Relaxed crystal structures

NaSn4(PO4)3 (R3c), relaxed in r2SCAN+rVV10:
{"group": "R3c", "cell": {"a": 9.471, "c": 23.879}, "sites": [["Na", "6a", 0, 0, 0.009], ["Sn", "6a", 0, 0, 0.1562], ["Sn", "18b", 0.5869, 0.7276, 0.9542], ["P", "18b", 0.6717, 0.7892, 0.0819], ["O", "18b", 0.8409, 0.8183, 0.0999], ["O", "18b", 0.6874, 0.8788, 0.0262], ["O", "18b", 0.2714, 0.0829, 0.9609], ["O", "18b", 0.2229, 0.2831, 0.9048]]}

KAsP2S6 (P21), relaxed in r2SCAN+rVV10:
{"group": "P2_1", "cell": {"a": 6.65, "b": 7.259, "c": 9.964, "beta": 87.75}, "sites": [["K", "2a", 0.2052, 0, 0.493], ["As", "2a", 0.216, 0.8149, 0.9256], ["P", "2a", 0.1458, 0.28, 0.8217], ["P", "2a", 0.3082, 0.5057, 0.7021], ["S", "2a", 0.096, 0.6942, 0.265], ["S", "2a", 0.0863, 0.711, 0.7287], ["S", "2a", 0.1115, 0.4121, 0.0098], ["S", "2a", 0.3202, 0.4294, 0.5119], ["S", "2a", 0.3714, 0.083, 0.839], ["S", "2a", 0.4524, 0.0868, 0.202]]}

BaSnP2S6 (Pc), relaxed in r2SCAN+rVV10:
{"group": "Pn", "cell": {"a": 9.921, "b": 7.59, "c": 6.568, "beta": 91.27}, "sites": [["Sn", "2a", 0.215, 0.1378, 0.955], ["Ba", "2a", 0.7665, 0.3518, 0.0437], ["P", "2a", 0.0862, 0.138, 0.4386], ["P", "2a", 0.9573, 0.3592, 0.5429], ["S", "2a", 0.2727, 0.2305, 0.3993], ["S", "2a", 0.7689, 0.2598, 0.5623], ["S", "2a", 1.0002, 0.0435, 0.174], ["S", "2a", 0.0479, 0.4298, 0.8146], ["S", "2a", 0.0645, 0.9576, 0.6653], ["S", "2a", 0.9725, 0.5545, 0.3394]]}

BaGeP2S6 (Pc), relaxed in r2SCAN+rVV10:
{"group": "Pn", "cell": {"a": 10.077, "b": 7.566, "c": 6.43, "beta": 90.85}, "sites": [["Ge", "2a", 0.187, 0.1474, 0.94], ["Ba", "2a", 0.7743, 0.3523, 0.0549], ["P", "2a", 0.0989, 0.146, 0.4371], ["P", "2a", 0.9659, 0.3621, 0.5453], ["S", "2a", 0.2809, 0.237, 0.3972], ["S", "2a", 0.7836, 0.2585, 0.5672], ["S", "2a", 0.0124, 0.0434, 0.1704], ["S", "2a", 0.0573, 0.4241, 0.827], ["S", "2a", 0.0733, 0.9654, 0.6722], ["S", "2a", 0.9816, 0.5644, 0.3484]]}

CaGeP2S6 (Pc), relaxed in r2SCAN:
{"group": "Pn", "cell": {"a": 9.455, "b": 7.396, "c": 6.404, "beta": 92.05}, "sites": [["Ge", "2a", 0.195, 0.1406, 0.94], ["Ca", "2a", 0.7647, 0.3745, 0.0299], ["P", "2a", 0.0897, 0.144, 0.4173], ["P", "2a", 0.951, 0.3548, 0.5484], ["S", "2a", 0.276, 0.259, 0.3621], ["S", "2a", 0.7636, 0.2433, 0.6074], ["S", "2a", -0.0117, 0.058, 0.1452], ["S", "2a", 0.065, 0.4327, 0.813], ["S", "2a", 0.0877, 0.9465, 0.64], ["S", "2a", 0.9524, 0.5552, 0.339]]}

RbSbP2S6 (P21), relaxed in r2SCAN+rVV10:
{"group": "P2_1", "cell": {"a": 6.722, "b": 7.204, "c": 10.31, "beta": 91.59}, "sites": [["Rb", "2a", 0.2152, 0, 0.5023], ["Sb", "2a", 0.2556, 0.8009, 0.9487], ["P", "2a", 0.1655, 0.2918, 0.8274], ["P", "2a", 0.2835, 0.5271, 0.7084], ["S", "2a", 0.0868, 0.7055, 0.2543], ["S", "2a", 0.0654, 0.7237, 0.7406], ["S", "2a", 0.142, 0.417, 0.0069], ["S", "2a", 0.3015, 0.4614, 0.5237], ["S", "2a", 0.3967, 0.1049, 0.8302], ["S", "2a", 0.471, 0.125, 0.1923]]}

CsSbP2S6 (P21), relaxed in r2SCAN:
{"group": "P2_1", "cell": {"a": 7.019, "b": 7.8, "c": 10.333, "beta": 93.66}, "sites": [["Cs", "2a", 0.2224, 0, 0.5075], ["Sb", "2a", 0.3057, 0.7316, 0.9838], ["P", "2a", 0.1997, 0.3152, 0.8381], ["P", "2a", 0.273, 0.5408, 0.7148], ["S", "2a", 0.0508, 0.7241, 0.231], ["S", "2a", 0.0717, 0.7145, 0.7572], ["S", "2a", 0.1899, 0.4277, 0.0205], ["S", "2a", 0.2878, 0.4751, 0.5321], ["S", "2a", 0.4133, 0.1365, 0.8347], ["S", "2a", 0.4767, 0.1247, 0.1884]]}

KSbP2S6 (Pc), relaxed in r2SCAN:
{"group": "Pn", "cell": {"a": 9.994, "b": 7.938, "c": 6.487, "beta": 92.74}, "sites": [["Sb", "2a", 0.205, 0.1533, 0.95], ["K", "2a", 0.7721, 0.3561, 0.048], ["P", "2a", 0.1012, 0.1533, 0.4256], ["P", "2a", 0.9631, 0.3506, 0.5462], ["S", "2a", 0.2784, 0.2529, 0.3647], ["S", "2a", 0.7876, 0.2375, 0.5767], ["S", "2a", 0.014, 0.0487, 0.1587], ["S", "2a", 0.0722, 0.4112, 0.8236], ["S", "2a", 0.0955, 0.9714, 0.6487], ["S", "2a", 0.9668, 0.5553, 0.3719]]}

BaGeP2S6 (P21), relaxed in r2SCAN:
{"group": "P2_1", "cell": {"a": 6.85, "b": 7.594, "c": 9.669, "beta": 88.97}, "sites": [["Ba", "2a", 0.2127, 0, 0.5004], ["Ge", "2a", 0.2193, 0.8059, 0.9423], ["P", "2a", 0.1609, 0.2787, 0.8226], ["P", "2a", 0.3067, 0.4977, 0.6998], ["S", "2a", 0.0782, 0.7033, 0.2776], ["S", "2a", 0.0928, 0.6913, 0.7189], ["S", "2a", 0.1176, 0.3981, 0.0119], ["S", "2a", 0.3208, 0.417, 0.5009], ["S", "2a", 0.3644, 0.0826, 0.8271], ["S", "2a", 0.4484, 0.075, 0.2136]]}

KSbP2S6 (P212121), relaxed in r2SCAN+rVV10:
{"group": "P2_12_12_1", "cell": {"a": 6.557, "b": 7.143, "c": 20.88}, "sites": [["K", "4a", 0.1545, 0.4832, 0.511], ["Sb", "4a", 0.2693, 0.3363, 0.2247], ["P", "4a", 0.1788, 0.8343, 0.1638], ["P", "4a", 0.3086, 0.0696, 0.1059], ["S", "4a", 0.0767, 0.2485, 0.3764], ["S", "4a", 0.0876, 0.2712, 0.1188], ["S", "4a", 0.1457, 0.9603, 0.2523], ["S", "4a", 0.3502, 0.9961, 0.0156], ["S", "4a", 0.4171, 0.6479, 0.1659], ["S", "4a", 0.4455, 0.6668, 0.3437]]}

BaPbP2S6 (Pc), relaxed in r2SCAN:
{"group": "Pn", "cell": {"a": 9.704, "b": 7.758, "c": 6.744, "beta": 91.33}, "sites": [["Pb", "2a", 0.228, 0.1252, 0.958], ["Ba", "2a", 0.7373, 0.3532, 0.0308], ["P", "2a", 0.0563, 0.1411, 0.4243], ["P", "2a", 0.9273, 0.357, 0.5384], ["S", "2a", 0.2465, 0.2362, 0.3811], ["S", "2a", 0.7349, 0.2558, 0.5584], ["S", "2a", 0.9646, 0.0506, 0.1712], ["S", "2a", 0.0213, 0.4259, 0.7983], ["S", "2a", 0.042, 0.9637, 0.6446], ["S", "2a", 0.9353, 0.5512, 0.3391]]}

CaGeP2S6 (Pc), relaxed in r2SCAN+rVV10:
{"group": "Pn", "cell": {"a": 9.319, "b": 7.298, "c": 6.375, "beta": 91.94}, "sites": [["Ge", "2a", 0.198, 0.1376, 0.942], ["Ca", "2a", 0.7663, 0.3728, 0.0302], ["P", "2a", 0.0885, 0.1421, 0.4177], ["P", "2a", 0.9495, 0.3565, 0.5491], ["S", "2a", 0.278, 0.2574, 0.3604], ["S", "2a", 0.7589, 0.2429, 0.6064], ["S", "2a", 0.985, 0.0554, 0.1451], ["S", "2a", 0.0639, 0.435, 0.8154], ["S", "2a", 0.085, 0.9429, 0.6417], ["S", "2a", 0.9522, 0.5594, 0.3384]]}
